Relaxed crystal structures

Co5ZnB2 (I4/mcm), relaxed in r2SCAN:
{"group": "I4/mcm", "cell": {"a": 5.513, "c": 10.148}, "sites": [["Co", "4c", 0, 0, 0], ["Co", "16l", 0.158, 0.658, 0.1304], ["Zn", "4a", 0, 0, 0.25], ["B", "8h", 0.368, 0.868, 0]]}

Fe5B2As (I4/mcm), relaxed in r2SCAN:
{"group": "I4/mcm", "cell": {"a": 5.545, "c": 10.743}, "sites": [["Fe", "4c", 0, 0, 0], ["Fe", "16l", 0.1679, 0.6679, 0.131], ["As", "4a", 0, 0, 0.25], ["B", "8h", 0.3841, 0.8841, 0]]}

Co5B2As (I4/mcm), relaxed in r2SCAN:
{"group": "I4/mcm", "cell": {"a": 5.535, "c": 10.126}, "sites": [["Co", "4c", 0, 0, 0], ["Co", "16l", 0.1624, 0.6624, 0.133], ["As", "4a", 0, 0, 0.25], ["B", "8h", 0.3757, 0.8757, 0]]}

Mn5B2As (I4/mcm), relaxed in r2SCAN:
{"group": "I4/mcm", "cell": {"a": 5.627, "c": 10.755}, "sites": [["Mn", "4c", 0, 0, 0], ["Mn", "16l", 0.1702, 0.6702, 0.1325], ["As", "4a", 0, 0, 0.25], ["B", "8h", 0.3816, 0.8816, 0]]}
